Relaxed point defects in Zn3WN4 (Pmn21)

Each is one defect in a periodic cell, named by the atoms that it adds and removes. Nearby atoms may have rearranged, and its site needn't be the most stable one. Unless it was free, the lattice is the bulk crystal's, which may come from another functional.

Cu in place of one Zn atom (CuN32W8Zn23, charge +3), loosely relaxed in r2SCAN:
64
Lattice="6.5143 5.6347 -5.308 6.5143 -5.6347 -5.308 -6.5143 5.6347 -5.308" pbc="T T T"
W 6.584 4.858 -13.292
N 5.043 3.878 -12.832
N 8.059 3.892 -12.708
N 3.238 6.607 -12.459
Zn 4.872 3.752 -10.72
Zn 1.597 4.09 -10.73
Zn 1.8 9.387 -10.709
W 3.273 0.822 -10.597
Zn 6.475 0.942 -10.608
W 9.704 0.943 -10.622
Zn 8.159 3.749 -10.645
W 3.249 6.604 -10.605
N 8.181 1.839 -10.003
N 4.71 1.851 -10.002
N 3.27 4.81 -10.016
N 1.705 7.538 -9.991
N 6.5 4.578 -9.853
N 0.63 0.04 -9.78
N -0.014 4.688 -9.822
N 1.523 1.072 -9.656
W 6.525 -0.963 -7.962
Zn 9.777 -0.92 -7.978
Zn 4.898 1.854 -7.983
Zn 8.12 1.866 -7.972
W 6.498 4.638 -8.002
W 0.005 4.69 -7.955
Zn 3.241 4.72 -7.992
Zn 1.572 7.55 -7.958
Zn 3.337 -0.937 -7.93
Zn -1.639 1.876 -7.917
Zn -1.611 7.533 -7.95
Zn 1.625 1.897 -7.78
N -1.523 3.789 -7.352
N 4.945 3.787 -7.363
N 8.051 3.799 -7.356
N 5.002 -1.861 -7.32
N 8.087 -1.861 -7.343
N 6.512 0.798 -7.34
N 1.555 3.807 -7.334
N -0.019 6.458 -7.329
N -0.016 0.831 -7.164
N 3.215 6.623 -7.18
N 3.284 0.955 -7.141
N -3.261 6.565 -7.138
Cu 6.008 -4.689 -5.69
Zn 4.534 3.606 -5.47
Zn 4.898 -1.895 -5.296
W 3.269 0.908 -5.28
Zn 6.507 0.989 -5.317
Zn -1.512 3.674 -5.343
Zn 1.594 3.729 -5.293
Zn 0.023 0.906 -5.151
N 3.264 -0.863 -4.686
N -1.707 1.803 -4.683
N 1.743 1.817 -4.661
N 4.805 1.84 -4.67
N -3.081 4.729 -4.706
N 3.215 4.81 -4.69
N 4.722 -3.814 -4.616
N 0.01 4.68 -4.511
Zn 3.271 -0.969 -2.67
Zn -1.688 1.901 -2.679
Zn 1.64 1.865 -2.628
N 0.001 0.811 -2.174

Cu in place of one Zn atom (CuN32W8Zn23, charge +2, atomic moments summing to 2.5 μB), loosely relaxed in r2SCAN:
64
Lattice="6.5143 5.6347 -5.308 6.5143 -5.6347 -5.308 -6.5143 5.6347 -5.308" pbc="T T T"
W 6.521 4.673 -13.27
N 4.982 3.797 -12.653
N 8.048 3.785 -12.653
N 3.266 6.595 -12.492
Zn 6.521 0.94 -10.616
W 3.266 0.953 -10.599
W 9.766 0.951 -10.625
Zn 1.641 3.771 -10.616
Zn 4.885 3.764 -10.62
Zn 8.144 3.757 -10.618
W 3.26 6.588 -10.623
Zn 1.633 9.394 -10.633
N 4.801 1.838 -9.996
N 8.229 1.84 -10.003
N 3.255 4.816 -10
N 1.719 7.474 -10.003
N 1.695 1.85 -9.947
N -0.012 4.678 -9.831
N 6.516 4.68 -9.829
N 0.008 10.299 -9.821
Zn 3.246 -0.951 -7.969
W 6.508 -0.957 -7.964
Zn 9.773 -0.947 -7.97
Zn -1.628 1.88 -7.984
Cu 1.584 1.883 -7.967
Zn 4.897 1.876 -7.966
Zn 8.134 1.868 -7.972
W -0.007 4.671 -7.974
Zn 3.277 4.691 -7.97
W 6.515 4.679 -7.96
Zn -1.62 7.505 -7.963
Zn 1.628 7.5 -7.976
N 1.557 3.767 -7.351
N 8.054 3.789 -7.352
N 4.962 -1.84 -7.345
N 8.052 -1.848 -7.339
N 0.026 0.843 -7.342
N 6.503 0.81 -7.341
N -1.547 3.799 -7.346
N 4.976 3.79 -7.345
N 0.002 6.433 -7.345
N 3.213 0.984 -7.209
N 3.254 6.587 -7.183
N -3.257 6.6 -7.149
Zn 6.497 -4.693 -5.299
Zn 4.871 -1.872 -5.317
Zn -0.001 0.946 -5.283
Zn 6.511 0.949 -5.308
W 3.241 0.964 -5.308
Zn -1.64 3.762 -5.314
Zn 1.649 3.76 -5.305
Zn 4.88 3.764 -5.316
N 4.795 -3.797 -4.694
N 3.251 -0.802 -4.695
N -1.717 1.842 -4.693
N 1.716 1.845 -4.676
N 4.786 1.839 -4.694
N -3.256 4.824 -4.689
N 3.256 4.818 -4.692
N 0.001 4.665 -4.523
Zn 3.244 -0.943 -2.656
Zn -1.626 1.869 -2.657
Zn 1.613 1.872 -2.642
N 0.008 0.817 -2.02

Cu in place of one Zn atom (CuN32W8Zn23, charge +1, atomic moments summing to 1.7 μB), loosely relaxed in r2SCAN:
64
Lattice="6.5143 5.6347 -5.308 6.5143 -5.6347 -5.308 -6.5143 5.6347 -5.308" pbc="T T T"
W 6.53 4.679 -13.271
N 4.985 3.809 -12.658
N 8.052 3.781 -12.651
N 3.269 6.595 -12.496
Zn -0.013 0.946 -10.602
Zn 6.511 0.943 -10.61
W 9.765 0.948 -10.625
W 3.249 0.961 -10.592
Zn 1.633 3.777 -10.624
Zn 4.88 3.766 -10.622
Zn 8.153 3.757 -10.611
W 3.259 6.59 -10.628
Zn 1.638 9.395 -10.629
N 4.79 1.843 -9.991
N 8.225 1.835 -10.003
N 1.686 1.873 -9.955
N 3.255 4.821 -10.009
N 1.717 7.474 -10.006
N -0.018 4.683 -9.837
N 6.515 4.675 -9.83
N 0.007 10.302 -9.823
Zn 3.257 -0.96 -7.96
W 6.511 -0.961 -7.971
Zn 9.771 -0.944 -7.981
Zn -1.612 1.88 -7.974
Cu 1.626 1.874 -7.96
Zn 4.881 1.867 -7.956
Zn 8.133 1.867 -7.971
W -0.016 4.683 -7.979
Zn 3.267 4.691 -7.978
W 6.512 4.676 -7.963
Zn -1.623 7.508 -7.96
Zn 1.622 7.497 -7.976
Zn -3.265 4.693 -7.948
N 1.541 3.776 -7.379
N 4.973 -1.849 -7.347
N 8.058 -1.838 -7.349
N 0.046 0.845 -7.34
N 6.502 0.807 -7.344
N -1.545 3.794 -7.343
N 4.97 3.787 -7.348
N 8.052 3.788 -7.348
N -0.007 6.44 -7.341
N 3.231 0.947 -7.174
N 3.254 6.588 -7.184
N -3.265 6.609 -7.145
Zn 4.867 -1.875 -5.317
Zn 0.006 0.947 -5.282
W 3.25 0.952 -5.299
Zn 6.509 0.951 -5.309
Zn -1.642 3.764 -5.313
Zn 1.636 3.753 -5.331
Zn 4.878 3.764 -5.318
N 4.791 -3.799 -4.691
N 3.252 -0.811 -4.677
N -1.716 1.84 -4.695
N 1.716 1.845 -4.677
N 4.792 1.842 -4.685
N -3.26 4.832 -4.683
N 3.252 4.814 -4.702
N -0.001 4.668 -4.53
Zn -1.62 1.865 -2.658
Zn 1.612 1.874 -2.649
N 0.007 0.808 -2.021

Cu in place of one Zn atom (CuN80W20Zn59, charge -1), loosely relaxed in r2SCAN:
160
Lattice="-13.0286 0 0 -6.5143 -5.6347 10.6161 -6.5143 11.2695 5.308" pbc="T T T"
Zn -14.63 1.857 2.634
Zn -11.426 1.858 2.634
Zn -8.138 1.87 2.643
Zn -4.886 1.871 2.639
Zn -9.775 4.687 2.648
Zn -3.253 4.687 2.647
W -13.031 -0.97 2.668
W -6.515 -0.956 2.656
Zn -9.782 -0.943 2.654
Zn -3.256 -0.944 2.653
W -13.028 4.679 2.656
W -6.513 4.679 2.656
N -13.028 0.816 3.287
N -6.512 0.816 3.272
N -14.572 3.792 3.269
N -11.484 3.792 3.271
N -8.059 3.795 3.27
N -4.967 3.794 3.271
N -13.028 6.449 3.275
N -6.513 6.448 3.27
N -16.283 6.594 3.443
N -9.77 6.594 3.442
N -9.771 0.965 3.458
N -3.257 0.965 3.458
Zn -14.667 -1.869 5.305
Zn -11.393 -1.869 5.31
Zn -8.155 -1.868 5.304
Zn -4.875 -1.868 5.308
Zn -13.029 0.942 5.3
Zn -6.514 0.945 5.304
W -16.286 0.96 5.317
W -9.769 0.96 5.317
Zn -14.663 3.761 5.299
Zn -11.39 3.76 5.301
Zn -8.152 3.765 5.3
Zn -4.872 3.764 5.302
W -16.285 6.59 5.306
Zn -13.034 6.579 5.308
W -9.775 6.59 5.306
Zn -6.519 6.583 5.305
Zn -17.915 9.417 5.305
Zn -14.674 9.405 5.309
Zn -11.383 9.403 5.308
Zn -8.142 9.418 5.304
N -16.285 -0.809 5.936
N -9.771 -0.809 5.936
N -14.739 1.845 5.932
N -11.317 1.844 5.931
N -8.222 1.847 5.927
N -4.805 1.846 5.927
N -16.282 4.82 5.927
N -9.771 4.821 5.927
N -17.829 7.47 5.919
N -14.743 7.478 5.926
N -11.32 7.475 5.923
N -8.233 7.472 5.92
N -16.287 10.45 5.939
N -9.771 10.451 5.938
N -13.031 -0.961 6.112
N -6.516 -0.96 6.098
N -13.028 4.672 6.102
N -6.514 4.673 6.099
N -19.544 10.265 6.138
N -13.029 10.3 6.103
Zn -17.928 -3.766 7.966
Zn -14.658 -3.764 7.965
Zn -11.405 -3.763 7.966
Zn -8.129 -3.769 7.966
W -13.027 -0.953 7.972
W -6.513 -0.95 7.961
Zn -16.282 -0.943 7.971
Zn -9.766 -0.944 7.97
Zn -17.922 1.876 7.957
Zn -14.646 1.876 7.96
Zn -11.408 1.876 7.959
Zn -8.132 1.875 7.957
W -19.543 4.679 7.961
Zn -16.284 4.698 7.963
W -13.029 4.68 7.965
Zn -9.771 4.698 7.964
Zn -17.929 7.515 7.952
Zn -14.655 7.512 7.96
Zn -11.414 7.511 7.957
Zn -8.14 7.515 7.954
N -17.998 -1.834 8.576
N -14.57 -1.84 8.587
N -11.482 -1.838 8.584
N -8.053 -1.837 8.578
N -13.027 0.82 8.587
N -6.512 0.82 8.584
N -17.997 3.797 8.578
N -14.574 3.797 8.58
N -11.482 3.797 8.579
N -8.059 3.796 8.58
N -19.548 6.446 8.58
N -13.033 6.45 8.579
N -21.102 9.421 8.594
N -17.989 9.419 8.596
N -14.574 9.432 8.581
N -11.488 9.429 8.584
N -16.284 0.968 8.753
N -9.77 0.967 8.753
N -16.292 6.6 8.753
N -9.776 6.6 8.752
Cu -19.532 -4.7 10.566
W -16.292 -4.68 10.616
Zn -13.027 -4.69 10.62
W -9.763 -4.679 10.616
Zn -17.917 -1.9 10.612
Zn -14.667 -1.882 10.622
Zn -11.389 -1.879 10.618
Zn -8.139 -1.902 10.614
Zn -19.537 0.939 10.62
Zn -13.023 0.943 10.623
W -16.286 0.958 10.617
W -9.766 0.958 10.616
Zn -21.183 3.764 10.614
Zn -17.907 3.766 10.612
Zn -14.668 3.762 10.617
Zn -11.394 3.763 10.616
Zn -19.542 6.581 10.618
W -16.289 6.595 10.616
Zn -13.029 6.568 10.625
W -9.771 6.595 10.615
N -17.803 -3.793 11.242
N -14.733 -3.794 11.235
N -11.322 -3.792 11.232
N -8.25 -3.796 11.241
N -16.29 -0.81 11.229
N -9.764 -0.811 11.229
N -21.249 1.844 11.234
N -17.829 1.846 11.235
N -14.74 1.837 11.234
N -11.31 1.839 11.235
N -16.289 4.825 11.235
N -9.771 4.826 11.235
N -21.255 7.478 11.236
N -17.832 7.479 11.238
N -14.745 7.481 11.225
N -11.314 7.481 11.226
N -19.542 -0.961 11.411
N -13.028 -0.961 11.411
N -19.545 4.673 11.405
N -13.031 4.663 11.388
Zn -21.16 1.876 13.267
Zn -17.922 1.874 13.269
Zn -14.647 1.885 13.269
Zn -11.405 1.883 13.271
Zn -22.808 4.705 13.28
W -19.545 4.679 13.269
Zn -16.285 4.704 13.279
W -13.03 4.675 13.264
N -13.028 6.438 13.832
N -21.088 3.796 13.888
N -18.002 3.794 13.888
N -14.585 3.795 13.887
N -11.476 3.793 13.888
N -19.545 6.446 13.886
N -22.807 6.61 14.052
N -16.282 6.609 14.051

Cu in place of one Zn atom (CuN80W20Zn59, atomic moments summing to 0.9 μB), loosely relaxed in r2SCAN:
160
Lattice="-13.0286 0 0 -6.5143 -5.6347 10.6161 -6.5143 11.2695 5.308" pbc="T T T"
Zn -14.64 1.861 2.649
Zn -11.418 1.857 2.648
W -13.03 -0.953 2.671
W -6.514 -0.961 2.661
Zn -9.776 -0.946 2.657
Zn -3.259 -0.945 2.658
Zn -8.135 1.868 2.655
Zn -4.89 1.868 2.651
W -13.027 4.669 2.654
Zn -9.772 4.69 2.654
W -6.513 4.676 2.659
Zn -3.258 4.692 2.654
N -13.029 0.821 3.294
N -6.512 0.81 3.274
N -14.575 3.787 3.265
N -11.481 3.784 3.265
N -8.058 3.791 3.271
N -4.969 3.79 3.272
N -13.03 6.438 3.272
N -6.514 6.447 3.274
N -9.774 0.962 3.448
N -3.254 0.962 3.449
N -16.287 6.598 3.449
N -9.77 6.597 3.449
Zn -14.667 -1.871 5.309
Zn -11.391 -1.87 5.312
Zn -8.154 -1.869 5.306
Zn -4.875 -1.869 5.31
Zn -13.03 0.943 5.32
Zn -6.515 0.942 5.309
W -16.284 0.961 5.313
W -9.772 0.962 5.312
Zn -14.668 3.764 5.301
Zn -11.387 3.762 5.302
Zn -8.151 3.764 5.304
Zn -4.874 3.763 5.305
W -16.287 6.597 5.312
Zn -13.032 6.572 5.308
W -9.772 6.596 5.312
Zn -6.517 6.579 5.311
Zn -17.917 9.412 5.318
Zn -14.66 9.393 5.307
Zn -11.395 9.392 5.307
Zn -8.14 9.412 5.318
N -16.284 -0.807 5.932
N -9.771 -0.807 5.932
N -14.743 1.846 5.932
N -11.315 1.843 5.931
N -8.226 1.843 5.926
N -4.802 1.842 5.925
N -16.286 4.827 5.929
N -9.769 4.827 5.929
N -17.833 7.48 5.925
N -14.74 7.474 5.928
N -11.321 7.472 5.926
N -8.228 7.482 5.927
N -16.279 10.447 5.93
N -9.778 10.447 5.93
N -13.03 -0.964 6.108
N -6.516 -0.962 6.103
N -13.028 4.667 6.101
N -6.514 4.671 6.101
N -19.543 10.322 6.126
N -13.028 10.307 6.105
Zn -17.92 -3.761 7.962
Zn -14.651 -3.768 7.958
Zn -11.408 -3.765 7.958
Zn -8.142 -3.762 7.962
W -13.027 -0.96 7.969
W -6.512 -0.961 7.967
Zn -16.279 -0.942 7.968
Zn -9.77 -0.94 7.967
Zn -17.922 1.87 7.958
Zn -14.648 1.873 7.964
Zn -11.409 1.872 7.963
Zn -8.134 1.87 7.959
W -19.542 4.674 7.965
Zn -16.285 4.692 7.966
W -13.028 4.674 7.965
Zn -9.772 4.691 7.967
Zn -17.928 7.507 7.959
Zn -14.651 7.504 7.962
Zn -11.412 7.504 7.959
Zn -8.136 7.507 7.961
N -17.993 -1.84 8.579
N -14.571 -1.848 8.583
N -11.481 -1.844 8.581
N -8.06 -1.841 8.58
N -13.028 0.811 8.587
N -6.514 0.811 8.583
N -17.997 3.791 8.579
N -14.572 3.794 8.585
N -11.485 3.793 8.586
N -8.059 3.792 8.58
N -19.545 6.443 8.583
N -13.031 6.444 8.585
N -21.092 9.426 8.587
N -17.997 9.425 8.589
N -14.575 9.427 8.581
N -11.485 9.425 8.584
N -16.285 0.964 8.761
N -9.771 0.965 8.761
N -16.289 6.598 8.758
N -9.774 6.597 8.758
Cu -19.542 -4.651 10.622
W -16.275 -4.694 10.611
Zn -13.027 -4.693 10.62
W -9.78 -4.693 10.611
Zn -17.911 -1.889 10.607
Zn -14.664 -1.874 10.615
Zn -11.392 -1.871 10.613
Zn -8.147 -1.888 10.608
Zn -19.539 0.935 10.619
Zn -13.026 0.942 10.623
W -16.286 0.958 10.622
W -9.768 0.96 10.622
Zn -21.182 3.762 10.613
Zn -17.907 3.763 10.612
Zn -14.663 3.765 10.62
Zn -11.401 3.766 10.621
Zn -19.542 6.574 10.618
W -16.286 6.595 10.621
Zn -13.029 6.58 10.622
W -9.771 6.594 10.621
N -17.825 -3.819 11.219
N -14.742 -3.797 11.237
N -11.313 -3.794 11.234
N -8.231 -3.819 11.221
N -16.29 -0.817 11.233
N -9.767 -0.816 11.234
N -21.251 1.839 11.234
N -17.83 1.84 11.234
N -14.741 1.841 11.239
N -11.313 1.842 11.24
N -16.286 4.823 11.235
N -9.774 4.822 11.235
N -21.254 7.476 11.234
N -17.832 7.476 11.235
N -14.743 7.479 11.235
N -11.315 7.479 11.235
N -19.543 -0.972 11.409
N -13.029 -0.964 11.413
N -19.545 4.669 11.412
N -13.032 4.682 11.431
Zn -21.163 1.868 13.267
Zn -17.924 1.866 13.267
Zn -14.647 1.88 13.272
Zn -11.41 1.88 13.274
Zn -22.803 4.685 13.27
W -19.543 4.673 13.275
Zn -16.288 4.685 13.27
W -13.03 4.702 13.293
N -21.088 3.789 13.889
N -18 3.786 13.889
N -14.568 3.803 13.899
N -11.492 3.803 13.899
N -19.543 6.445 13.893
N -13.031 6.482 13.911
N -22.798 6.59 14.057
N -16.291 6.589 14.057
